Relaxed structures: Pt on AlGaSb2(110)

The contact is strained to fit the semiconductor's face, in one or more orientations, and the learned potential PET-MAD chose the terminations. DFT then relaxed each cell, with the semiconductor's middle held.

A periodic cell with two interfaces (Al29Ga24Pt96Sb52), relaxed in r2SCAN:
201
Lattice="4.3582 6.1521 0 -13.0747 6.1521 0 -2.9749 -2.4996 39.6326" pbc="T T T"
Sb -2.179 1.532 1.09
Ga -13.075 6.152 1.09
Ga -8.717 6.152 1.09
Ga -4.358 6.152 1.09
Ga 0 6.152 1.09
Sb -10.896 7.684 1.09
Sb -6.537 7.684 1.09
Sb -2.179 7.684 1.09
Al -6.537 3.076 3.269
Al -2.179 3.076 3.269
Sb -8.717 4.62 3.269
Sb -4.358 4.62 3.269
Sb 0 4.62 3.269
Al -10.896 9.228 3.269
Al -6.537 9.228 3.269
Sb -8.717 10.772 3.269
Sb -2.179 1.532 5.448
Ga -13.075 6.152 5.448
Ga -8.716 6.152 5.448
Ga -4.358 6.152 5.448
Ga 0 6.152 5.448
Sb -10.896 7.684 5.448
Sb -6.537 7.684 5.448
Sb -2.179 7.684 5.448
Sb 0.132 4.591 7.616
Al -6.438 9.315 7.646
Sb -8.725 10.738 7.631
Al -2.306 2.916 7.725
Sb -8.515 4.614 7.73
Sb -3.958 5.037 7.717
Al -10.828 9.003 7.827
Al -6.769 2.531 7.908
Pt -4.629 2.975 9.104
Pt -0.444 2.588 9.266
Pt -3.384 6.862 9.424
Sb -6.12 7.291 9.464
Sb -0.77 6.593 9.595
Ga -13.183 6.243 9.759
Pt -11.063 7.871 9.956
Pt -7.806 5.397 10.286
Sb -2.529 2.563 10.796
Ga 1.008 3.994 10.874
Sb -8.775 8.745 10.862
Sb -4.225 9.095 10.922
Ga -5.681 4.187 11.083
Sb -10.396 5.698 11.366
Pt -3.276 5.027 11.571
Pt 3.149 4.957 11.654
Pt -2.023 7.804 11.726
Pt -0.059 1.528 11.924
Pt 0.711 6.48 11.88
Pt -6.756 7.178 12.214
Al -4.148 7.037 13.051
Pt -9.553 7.319 13.28
Pt -5.316 9.392 13.291
Pt -2.289 2.742 13.394
Al -7.848 5.219 13.38
Sb -1.333 5.431 13.415
Pt -12.057 5.532 13.403
Al -4.684 2.212 13.504
Pt -5.357 4.893 13.477
Al -7.916 9.181 13.531
Sb 1.55 3.019 13.554
Al -1.534 0.261 13.671
Pt -7.037 2.714 14.268
Pt -3.341 6.168 15.295
Pt -7.544 7.183 15.332
Pt 1.36 4.947 15.459
Pt -9.706 9.095 15.53
Pt -4.161 3.457 15.574
Pt -11.382 3.841 15.609
Pt -8.68 4.632 15.643
Pt -0.654 6.941 15.556
Pt -2.229 1.457 15.736
Pt -1.382 4.154 15.686
Pt -13.392 5.687 15.719
Pt -10.624 6.504 15.695
Pt 0.514 2.217 15.77
Sb -5.019 8.149 15.806
Ga -6.158 5.038 15.876
Pt -4.813 6.406 17.834
Pt -1.859 -0.112 17.948
Pt -3.832 1.819 17.921
Pt 1.731 3.378 17.942
Pt -5.682 3.733 17.926
Pt -2.956 4.502 17.919
Pt -0.242 5.282 17.902
Pt -7.578 5.704 17.947
Pt -2.153 7.209 17.884
Pt -9.475 7.583 17.906
Pt -6.773 8.358 17.903
Pt -1.051 2.582 17.996
Pt -8.345 3.009 17.978
Pt -10.311 4.903 17.998
Pt -8.657 10.264 17.975
Pt -12.205 6.819 18.051
Pt -3.432 0.296 20.175
Pt 0.137 3.686 20.241
Pt -4.508 4.916 20.231
Pt -6.367 6.831 20.216
Pt -5.292 2.233 20.292
Pt -2.564 2.968 20.275
Pt -10 3.335 20.28
Pt -7.212 4.168 20.318
Pt -1.77 5.643 20.254
Pt -9.19 6.026 20.264
Pt -3.617 7.64 20.254
Pt -11.073 7.964 20.301
Pt -8.33 8.646 20.265
Pt -10.277 10.636 20.297
Pt -0.706 0.991 20.377
Pt -11.913 5.227 20.415
Al -3.758 2.008 22.305
Pt -6.361 1.098 22.549
Pt -8.526 3.105 22.541
Sb -13.106 3.962 22.497
Pt -2.974 4.498 22.525
Sb -0.422 4.78 22.544
Pt -4.81 6.495 22.519
Pt -2.364 -0.168 22.565
Pt -11.053 6.574 22.585
Pt -5.791 3.88 22.691
Sb -8.537 5.839 22.723
Pt -7.004 8.02 22.69
Pt -11.368 9.317 22.728
Pt -1.065 2.201 22.853
Pt -10.598 4.215 24.008
Pt -13.202 5.998 24.176
Pt -9.473 8.093 24.322
Pt -4.351 0.401 24.422
Pt -3.909 3.152 24.638
Al -5.109 5.401 24.701
Sb -6.467 2.182 24.883
Pt -7.511 4.642 24.856
Pt -4.818 7.964 24.933
Al -2.003 1.312 25.043
Pt -2.584 5.601 25.042
Pt 1.997 4.699 25.157
Pt 0.314 2.482 25.272
Al -11.085 6.355 25.282
Ga -7.277 7.889 25.392
Pt -12.638 4.023 26.006
Al -0.421 4.762 26.196
Ga -9.447 4.051 26.252
Ga -10.436 8.73 26.489
Pt -2.448 3.314 26.834
Pt -9.067 6.474 26.817
Pt -6.229 6.051 26.882
Pt -13.432 6.575 27.084
Pt -3.145 0.447 27.178
Ga -4.223 7.479 27.404
Sb -5.155 1.989 27.562
Pt -10.775 2.713 27.848
Pt -2.248 5.927 27.787
Al -4.373 4.648 27.898
Pt 1.192 3.892 27.958
Sb -11.371 5.284 28.2
Pt -9.121 9.185 28.565
Al -7.562 5.038 28.707
Sb -0.937 2.363 28.753
Al -14.505 5.339 28.92
Pt -8.546 2.9 29.431
Pt -5.42 6.192 29.622
Pt -9.435 6.418 29.681
Pt -5.719 3.25 29.841
Sb -11.239 8.456 30.037
Sb -7.002 0.826 30.175
Sb -7.346 7.983 30.202
Sb -3.495 1.742 30.37
Sb -13.824 5.415 31.789
Ga -7.386 3.529 31.873
Sb -0.692 5.3 31.941
Sb -5.135 5.124 32.002
Sb -9.498 5.161 31.953
Ga -2.853 3.708 32.08
Ga -11.749 3.752 32.107
Ga 1.536 3.835 32.169
Al -5.154 0.576 34.185
Al -0.796 0.576 34.185
Sb -7.333 2.121 34.185
Sb -2.975 2.121 34.185
Al -9.512 6.729 34.185
Al -5.154 6.729 34.185
Sb -11.691 8.273 34.185
Sb -7.333 8.273 34.185
Sb -5.154 -0.968 36.364
Ga -11.691 3.652 36.364
Ga -7.333 3.652 36.364
Ga -2.975 3.652 36.364
Ga 1.383 3.652 36.364
Sb -13.87 5.184 36.364
Sb -9.512 5.184 36.364
Sb -5.154 5.184 36.364
Al -5.154 0.576 38.543
Al -0.796 0.576 38.543
Sb -11.691 2.121 38.543
Sb -7.333 2.121 38.543
Sb -2.975 2.121 38.543
Al -9.512 6.729 38.543
Al -5.154 6.729 38.543
Sb -11.691 8.273 38.543

A periodic cell with two interfaces (Al24Ga19Pt68Sb38), relaxed in r2SCAN:
149
Lattice="4.3582 6.1521 0 -8.7165 6.1521 0 -2.4802 5.0233 39.72" pbc="T T T"
Ga -4.358 6.152 1.09
Ga 0 6.152 1.09
Sb -6.537 7.684 1.09
Sb -2.179 7.684 1.09
Sb 2.179 7.684 1.09
Ga -4.358 12.304 1.09
Al -2.179 3.076 3.269
Sb -4.358 4.62 3.269
Sb 0 4.62 3.269
Al -6.537 9.228 3.269
Al -2.179 9.228 3.269
Sb -4.358 10.772 3.269
Ga -4.358 6.152 5.448
Ga 0 6.152 5.448
Sb -6.537 7.684 5.448
Sb -2.179 7.684 5.448
Sb 2.179 7.684 5.448
Ga -4.358 12.304 5.448
Sb -4.145 4.476 7.45
Al -2.131 9.425 7.454
Sb -0.078 4.558 7.645
Al -2.024 2.704 7.807
Sb -4.808 11.197 7.884
Al -6.703 8.981 7.999
Ga -5.615 5.778 9.231
Pt -7.749 7.002 9.252
Sb -2.974 7.283 9.259
Pt 2.574 7.017 9.409
Pt -2.955 10.036 9.641
Ga 0.287 6.075 9.927
Pt -5.294 8.121 10.164
Pt -7.679 9.544 10.373
Sb -1.546 3.06 10.789
Sb -1.143 9.168 11.398
Sb -6.01 11.282 11.418
Pt -1.66 6.605 11.474
Ga -3.145 11.908 11.454
Pt -3.388 4.511 11.86
Al -4.139 6.941 12.231
Pt -4.051 9.498 12.372
Al -6.516 8.701 12.474
Pt -1.376 11.091 13.188
Sb -1.181 2.002 13.451
Ga -0.551 6.327 13.631
Pt -7.646 6.892 13.613
Pt -7.29 10.85 13.64
Pt -2.911 6.025 14.29
Al 0.629 9.789 14.254
Pt -5.163 7.538 14.455
Pt 1.195 7.384 14.895
Pt -0.971 4.091 14.972
Sb -3.067 10.167 14.991
Pt -5.228 11.76 14.996
Al -7.447 8.827 15.34
Pt -5.099 5.02 16.036
Pt -0.938 6.505 16.334
Pt -3.11 7.956 16.292
Pt -3.011 12.595 16.355
Pt -5.302 9.478 16.463
Pt -7.461 11.112 16.452
Pt -5.244 14.113 16.531
Pt 1.28 9.535 16.575
Pt -3.085 5.707 17.888
Pt -5.286 7.182 17.893
Pt -0.943 8.79 17.874
Pt -3.069 10.308 17.947
Pt -0.89 4.171 17.986
Pt 1.206 7.219 18.005
Pt -7.451 8.754 18.015
Pt -5.28 11.834 17.995
Pt -3.101 7.977 19.42
Pt -0.904 11.078 19.446
Pt -0.936 6.471 19.481
Pt -5.277 9.517 19.479
Pt 1.236 9.545 19.512
Pt -7.451 11.091 19.515
Pt -3.086 12.59 19.475
Pt -5.295 14.124 19.528
Pt -0.912 4.177 20.954
Pt -3.08 5.713 21.026
Pt -5.251 7.224 20.978
Pt 1.231 7.21 21.041
Pt -0.934 8.73 21.023
Pt -7.427 8.762 20.996
Pt -3.106 10.258 20.957
Pt -5.288 11.809 21.028
Pt -0.944 11.067 22.533
Pt -3.101 12.563 22.541
Pt -5.252 14.206 22.538
Pt -3.084 7.995 22.614
Pt -5.267 9.524 22.598
Pt 1.294 9.591 22.587
Pt -7.515 11.052 22.634
Pt -1.016 6.369 22.789
Al -0.88 8.792 23.64
Ga -7.391 8.701 23.685
Al -5.31 11.881 23.655
Al -3.244 5.692 23.777
Ga -0.89 4.152 23.968
Pt 1.175 7.316 24.097
Pt -5.239 7.281 24.219
Pt -3.248 10.282 24.2
Pt -7.208 11 25.344
Al -2.873 12.487 25.275
Pt -5.011 13.95 25.311
Pt -0.881 10.819 25.397
Al -5.172 9.399 25.459
Pt 1.649 9.786 25.558
Sb -2.214 8.663 26.315
Al 1.044 7.293 26.496
Ga -5.172 12.065 26.91
Sb -7.775 9.04 27.072
Sb -3.465 5.613 27.173
Pt -5.561 7.382 27.206
Pt -4.143 9.886 27.714
Pt -0.137 8.984 28.022
Pt -5.892 14.519 27.98
Pt -7.192 11.428 28.098
Sb -2.83 12.099 28.67
Sb -0.448 6.575 29.121
Al -4.787 8.184 29.492
Sb 1.807 10.159 29.55
Sb -2.185 9.56 29.828
Al -4.448 14.011 29.86
Sb -6.859 9.754 30.18
Sb -4.646 6.698 31.913
Ga -2.539 5.063 32.12
Sb -0.325 6.566 32.069
Ga -2.397 11.186 32.087
Sb -4.649 12.685 32.15
Ga -6.861 11.278 32.265
Al -4.659 8.099 34.272
Al -0.301 8.099 34.272
Sb -6.838 9.644 34.272
Sb -2.48 9.644 34.272
Al -4.659 14.252 34.272
Sb -6.838 15.796 34.272
Ga -2.48 5.023 36.451
Sb -4.659 6.555 36.451
Ga -6.838 11.175 36.451
Ga -2.48 11.175 36.451
Sb -9.018 12.707 36.451
Sb -4.659 12.707 36.451
Al -4.659 8.099 38.63
Al -0.301 8.099 38.63
Sb -6.838 9.644 38.63
Sb -2.48 9.644 38.63
Al -4.659 14.252 38.63
Sb -6.838 15.796 38.63
